Relaxed structures from a DFT study of interstitial Si inside the layer in free-standing monolayer 2H-MoSe2

They can include metastable forms and reference structures, such as a clean host or a free molecule. Learned potentials proposed many of the starting structures, and made any amorphous part.

A slab (Mo36Se72Si, charge +1, net moment 1 μB), relaxed in rev-vdW-DF2:
109
Lattice="19.8217 0 0 -9.9108 17.1661 0 0 0 19" pbc="T T F"
Se -1.648 4.994 7.737
Se 4.741 16.091 7.731
Se 3.384 1.946 7.81
Se 6.659 1.924 7.822
Se 9.934 1.916 7.823
Se 13.233 1.896 7.831
Se -0.003 2.116 7.794
Se 1.677 4.822 7.831
Se 4.993 4.792 7.826
Se 8.289 4.78 7.822
Se 11.584 4.769 7.829
Se 14.889 4.759 7.832
Se 3.319 7.64 7.821
Se 6.627 7.631 7.822
Se 9.925 7.63 7.825
Se 13.221 7.627 7.822
Se -3.318 7.687 7.823
Se 0.019 7.703 7.815
Se -4.952 10.495 7.818
Se -1.659 10.509 7.817
Se 1.635 10.49 7.815
Se 4.94 10.461 7.822
Se 8.261 10.481 7.825
Se 11.566 10.483 7.823
Se -6.548 13.31 7.803
Se -0.024 13.341 7.816
Se 3.228 13.289 7.814
Se 6.516 13.286 7.811
Se -3.289 13.352 7.82
Se 9.904 13.357 7.846
Se -8.089 16.106 7.755
Se 8.075 16.087 7.828
Se -4.869 16.217 7.809
Se -1.636 16.212 7.813
Se 1.59 16.194 7.821
Se 16.611 1.837 7.904
Mo 3.456 0.029 9.497
Mo 6.661 0.011 9.498
Mo 9.894 0.004 9.499
Si 0.92 0.161 9.498
Mo 18.447 0.759 9.5
Mo 14.882 2.85 9.5
Mo 1.755 2.916 9.499
Mo 5.015 2.883 9.499
Mo 8.297 2.878 9.499
Mo 11.586 2.856 9.5
Mo -1.599 3.274 9.5
Mo 3.334 5.748 9.499
Mo 6.641 5.734 9.499
Mo 9.933 5.726 9.5
Mo 13.238 5.723 9.5
Mo -3.3 5.79 9.5
Mo 0.005 5.824 9.5
Mo -4.965 8.606 9.499
Mo -1.649 8.62 9.499
Mo 1.667 8.607 9.5
Mo 4.966 8.571 9.5
Mo 8.271 8.581 9.499
Mo 11.575 8.58 9.499
Mo -6.593 11.436 9.498
Mo -0.013 11.445 9.499
Mo 3.276 11.409 9.5
Mo 6.582 11.409 9.499
Mo 9.915 11.431 9.498
Mo -3.304 11.451 9.498
Mo -8.164 14.215 9.497
Mo 4.843 14.242 9.5
Mo 8.151 14.182 9.499
Mo -4.927 14.307 9.497
Mo -1.651 14.309 9.499
Mo 1.61 14.281 9.5
Mo 6.246 16.892 9.5
Mo 3.234 17.13 9.5
Se 16.611 1.837 11.096
Se 9.905 13.357 11.15
Se 3.385 1.945 11.187
Se 6.659 1.924 11.175
Se 9.934 1.916 11.176
Se 13.233 1.896 11.169
Se -0.003 2.117 11.205
Se 1.677 4.821 11.167
Se 4.993 4.791 11.172
Se 8.289 4.78 11.177
Se 11.584 4.769 11.17
Se 14.888 4.76 11.168
Se 3.319 7.64 11.179
Se 6.627 7.631 11.177
Se 9.925 7.63 11.174
Se 13.22 7.628 11.176
Se -3.318 7.688 11.176
Se 0.019 7.703 11.184
Se -4.953 10.496 11.179
Se -1.66 10.509 11.181
Se 1.635 10.49 11.184
Se 4.941 10.461 11.177
Se 8.262 10.482 11.172
Se 11.566 10.484 11.173
Se -6.548 13.31 11.191
Se -0.025 13.341 11.182
Se 3.228 13.289 11.185
Se 6.517 13.286 11.188
Se -3.29 13.352 11.176
Se -8.089 16.106 11.239
Se 8.075 16.087 11.171
Se -4.869 16.217 11.186
Se -1.637 16.211 11.184
Se 1.59 16.194 11.178
Se -1.648 4.994 11.263
Se 4.741 16.091 11.269

A slab (Mo36Se72Si), relaxed in rev-vdW-DF2:
109
Lattice="19.8217 0 0 -9.9108 17.1661 0 0 0 19" pbc="T T F"
Se -1.652 4.955 7.724
Se -8.098 16.12 7.718
Se 4.795 16.12 7.723
Se 3.332 1.895 7.833
Se 6.619 1.909 7.827
Se 9.901 1.909 7.829
Se 13.187 1.895 7.838
Se 1.655 4.801 7.836
Se 4.959 4.771 7.835
Se 8.26 4.772 7.831
Se 11.562 4.77 7.838
Se 14.865 4.799 7.839
Se 3.31 7.64 7.829
Se 6.61 7.629 7.831
Se 9.909 7.628 7.831
Se 13.209 7.638 7.829
Se -3.315 7.685 7.83
Se 0.013 7.685 7.829
Se -4.947 10.494 7.823
Se -1.65 10.507 7.825
Se 1.645 10.495 7.825
Se 4.95 10.481 7.829
Se 8.259 10.487 7.835
Se 11.568 10.48 7.827
Se -6.564 13.313 7.825
Se -3.287 13.343 7.823
Se -0.013 13.344 7.825
Se 3.262 13.314 7.829
Se 6.581 13.334 7.835
Se 9.936 13.334 7.833
Se -4.899 16.196 7.825
Se -1.65 16.205 7.823
Se 1.599 16.196 7.829
Se 0.052 1.94 7.855
Se 16.466 1.939 7.858
Se 8.259 16.153 7.854
Mo 6.633 -0.001 9.502
Mo 9.886 -0.001 9.505
Si 18.171 0.955 9.49
Mo 1.702 2.89 9.498
Mo 4.973 2.856 9.502
Mo 8.259 2.865 9.505
Mo 11.546 2.855 9.506
Mo 14.818 2.89 9.503
Mo -1.65 3.249 9.501
Mo 3.308 5.741 9.504
Mo 6.611 5.724 9.505
Mo 9.909 5.724 9.506
Mo 13.212 5.741 9.506
Mo -3.287 5.792 9.505
Mo -0.015 5.792 9.503
Mo -4.966 8.607 9.505
Mo -1.651 8.619 9.505
Mo 1.664 8.607 9.505
Mo 4.959 8.582 9.505
Mo 8.26 8.58 9.505
Mo 11.56 8.582 9.505
Mo -6.592 11.423 9.502
Mo -3.298 11.447 9.504
Mo -0.004 11.447 9.506
Mo 3.29 11.423 9.506
Mo 6.594 11.433 9.504
Mo 9.926 11.433 9.502
Mo 8.26 14.248 9.498
Mo -8.19 14.285 9.498
Mo -4.923 14.288 9.501
Mo -1.651 14.3 9.504
Mo 1.622 14.288 9.505
Mo 4.888 14.285 9.503
Mo -9.573 16.974 9.495
Mo 6.273 16.972 9.498
Mo -6.554 17.117 9.498
Mo 3.253 17.119 9.504
Se 0.051 1.936 11.138
Se 16.471 1.934 11.14
Se 8.261 16.156 11.137
Se 3.33 1.893 11.165
Se 6.617 1.908 11.179
Se 9.9 1.908 11.181
Se 13.19 1.894 11.17
Se 1.654 4.796 11.168
Se 4.958 4.769 11.172
Se 8.259 4.771 11.179
Se 11.562 4.77 11.174
Se 14.866 4.797 11.171
Se 3.31 7.638 11.181
Se 6.611 7.628 11.179
Se 9.909 7.629 11.179
Se 13.209 7.639 11.181
Se -3.316 7.684 11.18
Se 0.013 7.683 11.181
Se -4.948 10.496 11.185
Se -1.652 10.508 11.186
Se 1.645 10.495 11.186
Se 4.952 10.482 11.181
Se 8.261 10.49 11.172
Se 11.568 10.483 11.179
Se -6.567 13.315 11.176
Se -3.29 13.344 11.184
Se -0.014 13.345 11.186
Se 3.264 13.315 11.18
Se 6.585 13.337 11.168
Se 9.937 13.338 11.165
Se -4.903 16.196 11.176
Se -1.652 16.205 11.185
Se 1.6 16.197 11.18
Se -1.651 4.951 11.282
Se -8.101 16.122 11.277
Se 4.8 16.122 11.28

A slab (Mo36Se72Si, charge -1, net moment 1 μB), relaxed in rev-vdW-DF2:
109
Lattice="19.8217 0 0 -9.9108 17.1661 0 0 0 19" pbc="T T F"
Se -1.649 4.948 7.71
Se -8.1 16.124 7.719
Se 4.805 16.126 7.706
Se 3.331 1.894 7.833
Se 6.618 1.911 7.826
Se 9.901 1.91 7.824
Se 13.19 1.891 7.839
Se 1.648 4.8 7.837
Se 4.96 4.77 7.828
Se 8.26 4.773 7.828
Se 11.563 4.772 7.832
Se 14.869 4.802 7.839
Se 3.309 7.638 7.826
Se 6.61 7.631 7.828
Se 9.91 7.631 7.827
Se 13.209 7.641 7.823
Se -3.316 7.686 7.827
Se 0.011 7.687 7.823
Se -4.943 10.496 7.815
Se -1.652 10.508 7.82
Se 1.646 10.498 7.822
Se 4.953 10.486 7.826
Se 8.262 10.49 7.829
Se 11.568 10.483 7.825
Se -6.565 13.313 7.829
Se -3.288 13.345 7.82
Se -0.012 13.347 7.82
Se 3.262 13.318 7.823
Se 6.579 13.344 7.838
Se 9.938 13.339 7.834
Se -4.899 16.198 7.829
Se -1.646 16.203 7.817
Se 1.6 16.198 7.826
Se 0.05 1.943 7.859
Se 16.466 1.938 7.852
Se 8.254 16.156 7.857
Mo 9.882 0.003 9.5
Si 18.17 0.956 9.499
Mo 1.708 2.889 9.5
Mo 4.97 2.86 9.5
Mo 8.262 2.865 9.5
Mo 11.54 2.859 9.5
Mo 14.823 2.889 9.5
Mo -1.66 3.254 9.5
Mo 3.315 5.736 9.5
Mo 6.609 5.725 9.5
Mo 9.912 5.725 9.5
Mo 13.209 5.748 9.5
Mo -3.268 5.785 9.5
Mo -0.03 5.796 9.5
Mo -4.972 8.615 9.5
Mo -1.648 8.62 9.5
Mo 1.66 8.607 9.5
Mo 4.959 8.584 9.5
Mo 8.26 8.585 9.5
Mo 11.563 8.583 9.5
Mo -6.583 11.416 9.5
Mo -3.3 11.449 9.501
Mo -0.003 11.449 9.501
Mo 3.292 11.43 9.5
Mo 6.602 11.43 9.5
Mo 9.923 11.436 9.5
Mo -8.193 14.292 9.5
Mo -4.921 14.288 9.5
Mo -1.651 14.303 9.501
Mo 1.625 14.288 9.5
Mo 4.877 14.304 9.5
Mo 8.263 14.25 9.5
Mo -9.574 16.972 9.5
Mo 6.266 16.978 9.5
Mo -6.558 17.119 9.5
Mo 3.271 17.104 9.5
Mo -3.267 17.162 9.5
Se 0.05 1.942 11.14
Se 16.466 1.938 11.147
Se 8.255 16.156 11.142
Se 3.331 1.894 11.167
Se 6.618 1.911 11.174
Se 9.901 1.91 11.177
Se 13.19 1.891 11.161
Se 1.648 4.8 11.162
Se 4.96 4.77 11.171
Se 8.259 4.773 11.172
Se 11.563 4.772 11.168
Se 14.869 4.802 11.161
Se 3.31 7.637 11.173
Se 6.61 7.631 11.171
Se 9.91 7.631 11.173
Se 13.209 7.641 11.177
Se -3.316 7.686 11.173
Se 0.011 7.687 11.177
Se -4.943 10.496 11.186
Se -1.652 10.508 11.181
Se 1.647 10.498 11.178
Se 4.954 10.485 11.173
Se 8.262 10.49 11.17
Se 11.567 10.483 11.175
Se -6.566 13.313 11.171
Se -3.288 13.345 11.181
Se -0.012 13.347 11.181
Se 3.262 13.318 11.178
Se 6.579 13.344 11.161
Se 9.937 13.339 11.165
Se -4.899 16.199 11.172
Se -1.647 16.204 11.184
Se 1.601 16.198 11.175
Se -1.649 4.948 11.29
Se -8.1 16.124 11.281
Se 4.806 16.126 11.294

A slab (Mo36Se72Si, charge -2), relaxed in r2SCAN+rVV10:
109
Lattice="19.822 0 0 -9.911 17.1663 0 0 0 19" pbc="T T F"
Se -1.647 4.946 7.716
Se -8.1 16.13 7.739
Se 4.813 16.133 7.715
Se 3.333 1.898 7.848
Se 6.62 1.915 7.844
Se 9.904 1.915 7.838
Se 4.962 4.772 7.844
Se 8.263 4.777 7.846
Se 11.568 4.775 7.848
Se 3.313 7.64 7.844
Se 6.613 7.635 7.845
Se 9.913 7.635 7.846
Se 13.212 7.645 7.838
Se -3.315 7.689 7.845
Se 0.012 7.69 7.836
Se -4.939 10.499 7.83
Se -1.648 10.511 7.838
Se 1.653 10.499 7.841
Se 4.959 10.49 7.844
Se 8.267 10.496 7.844
Se 11.57 10.489 7.844
Se -6.563 13.318 7.846
Se -3.285 13.349 7.836
Se 3.265 13.324 7.836
Se 9.941 13.344 7.849
Se -0.008 13.351 7.838
Se -4.897 16.202 7.847
Se -1.643 16.207 7.831
Se 1.604 16.205 7.845
Se 0.043 1.948 7.878
Se 13.195 1.894 7.86
Se 16.474 1.94 7.859
Se 1.644 4.803 7.86
Se 14.875 4.804 7.859
Se 6.58 13.354 7.861
Se 8.254 16.167 7.878
Mo 9.878 0.013 9.5
Si 18.169 0.964 9.5
Mo 1.712 2.887 9.5
Mo 4.968 2.864 9.5
Mo 8.268 2.866 9.5
Mo 11.537 2.864 9.5
Mo 14.839 2.884 9.5
Mo -1.67 3.258 9.499
Mo 3.322 5.736 9.5
Mo 6.608 5.728 9.5
Mo 9.919 5.726 9.5
Mo -3.247 5.782 9.499
Mo -0.046 5.801 9.5
Mo 13.207 5.756 9.5
Mo -4.977 8.62 9.5
Mo -1.642 8.621 9.5
Mo 1.658 8.605 9.5
Mo 4.964 8.587 9.5
Mo 8.262 8.593 9.5
Mo 11.57 8.585 9.5
Mo -6.575 11.419 9.5
Mo 3.296 11.441 9.5
Mo 6.612 11.433 9.5
Mo 9.923 11.444 9.5
Mo -3.3 11.454 9.5
Mo 0.004 11.45 9.5
Mo -8.194 14.297 9.5
Mo -4.916 14.29 9.5
Mo -1.651 14.31 9.5
Mo 1.633 14.29 9.5
Mo 4.869 14.32 9.5
Mo 8.274 14.254 9.5
Mo -9.577 16.982 9.5
Mo 6.264 16.995 9.5
Mo -6.559 17.128 9.5
Mo 3.289 17.099 9.5
Mo -3.258 17.163 9.5
Se 0.043 1.948 11.121
Se 13.195 1.894 11.14
Se 16.475 1.94 11.141
Se 1.644 4.803 11.139
Se 14.875 4.804 11.14
Se 6.58 13.354 11.139
Se 8.254 16.167 11.122
Se 3.333 1.898 11.152
Se 6.619 1.915 11.155
Se 9.904 1.915 11.162
Se 4.962 4.772 11.155
Se 8.263 4.777 11.154
Se 11.568 4.775 11.152
Se 3.313 7.639 11.155
Se 6.613 7.634 11.154
Se 9.913 7.634 11.154
Se 13.212 7.645 11.162
Se -3.315 7.689 11.154
Se 0.012 7.689 11.163
Se -4.939 10.499 11.169
Se -1.648 10.511 11.161
Se 1.652 10.499 11.158
Se 4.959 10.49 11.156
Se 8.267 10.495 11.156
Se 11.57 10.489 11.156
Se -6.562 13.318 11.153
Se -3.285 13.349 11.163
Se 3.265 13.324 11.164
Se 9.941 13.344 11.151
Se -0.008 13.351 11.162
Se -4.897 16.203 11.153
Se -1.643 16.207 11.169
Se 1.604 16.205 11.155
Se -1.647 4.946 11.283
Se -8.1 16.13 11.261
Se 4.812 16.133 11.285

A slab (Mo36Se72Si, charge -2, net moment 2 μB), relaxed in rev-vdW-DF2:
109
Lattice="19.8217 0 0 -9.9108 17.1661 0 0 0 19" pbc="T T F"
Se -1.648 5.031 7.732
Se -8.129 16.09 7.749
Se 4.763 16.081 7.735
Se 3.329 1.914 7.844
Se 6.629 1.907 7.83
Se 9.932 1.905 7.828
Se 13.252 1.874 7.842
Se -0.004 2.177 7.8
Se 4.97 4.778 7.832
Se 8.279 4.766 7.832
Se 11.597 4.753 7.835
Se 14.913 4.769 7.836
Se 1.672 4.879 7.791
Se 6.618 7.625 7.827
Se 9.925 7.619 7.829
Se 13.227 7.626 7.829
Se -3.315 7.718 7.819
Se 0.016 7.726 7.822
Se 3.317 7.656 7.824
Se -4.95 10.506 7.816
Se -1.656 10.529 7.816
Se 1.637 10.503 7.815
Se 4.94 10.471 7.817
Se 8.256 10.472 7.834
Se 11.574 10.477 7.829
Se -6.565 13.317 7.816
Se -0.025 13.346 7.814
Se 3.236 13.294 7.82
Se 6.54 13.291 7.817
Se 9.906 13.32 7.835
Se -3.295 13.353 7.823
Se -4.871 16.192 7.778
Se -1.644 16.205 7.818
Se 1.59 16.184 7.818
Se 16.635 1.833 7.912
Se 8.135 16.1 7.857
Si 0.985 0.23 9.5
Mo 18.487 0.793 9.5
Mo 11.589 2.841 9.5
Mo 4.99 2.871 9.5
Mo 8.282 2.857 9.5
Mo 14.898 2.86 9.5
Mo 1.71 3.045 9.5
Mo -1.616 3.322 9.5
Mo 6.621 5.724 9.5
Mo 9.938 5.713 9.5
Mo 13.248 5.719 9.5
Mo -3.273 5.84 9.5
Mo 0.013 5.844 9.5
Mo 3.316 5.764 9.5
Mo -4.961 8.624 9.5
Mo 1.667 8.629 9.5
Mo 4.963 8.587 9.5
Mo 8.268 8.567 9.5
Mo 11.574 8.573 9.5
Mo -1.655 8.652 9.5
Mo -6.579 11.432 9.5
Mo 3.279 11.41 9.5
Mo 6.57 11.407 9.5
Mo 9.918 11.418 9.5
Mo -3.304 11.454 9.5
Mo -0.009 11.457 9.5
Mo 4.857 14.24 9.5
Mo 8.201 14.161 9.5
Mo 11.61 14.195 9.5
Mo -4.925 14.315 9.5
Mo -1.651 14.303 9.5
Mo 1.601 14.28 9.5
Mo 6.272 16.888 9.5
Mo -6.438 17.089 9.5
Mo 3.241 17.081 9.5
Mo -3.272 17.152 9.5
Mo -0.018 17.158 9.5
Se 16.635 1.834 11.088
Se 8.134 16.1 11.143
Se 3.329 1.914 11.156
Se 6.629 1.907 11.17
Se 9.932 1.905 11.172
Se 13.252 1.874 11.157
Se -0.004 2.178 11.2
Se 4.97 4.778 11.168
Se 8.279 4.766 11.167
Se 11.597 4.753 11.165
Se 14.913 4.769 11.164
Se 1.672 4.879 11.208
Se 6.618 7.625 11.173
Se 9.925 7.619 11.171
Se 13.227 7.626 11.17
Se -3.315 7.718 11.181
Se 0.016 7.726 11.178
Se 3.317 7.656 11.175
Se -4.95 10.506 11.184
Se -1.656 10.529 11.184
Se 1.637 10.503 11.185
Se 4.94 10.471 11.182
Se 8.256 10.472 11.166
Se 11.574 10.477 11.17
Se -6.565 13.317 11.183
Se -0.025 13.346 11.186
Se 3.236 13.293 11.18
Se 6.54 13.291 11.183
Se 9.906 13.32 11.165
Se -3.295 13.353 11.177
Se -4.871 16.192 11.221
Se -1.644 16.205 11.182
Se 1.59 16.184 11.182
Se -1.648 5.031 11.268
Se -8.129 16.09 11.25
Se 4.763 16.081 11.265
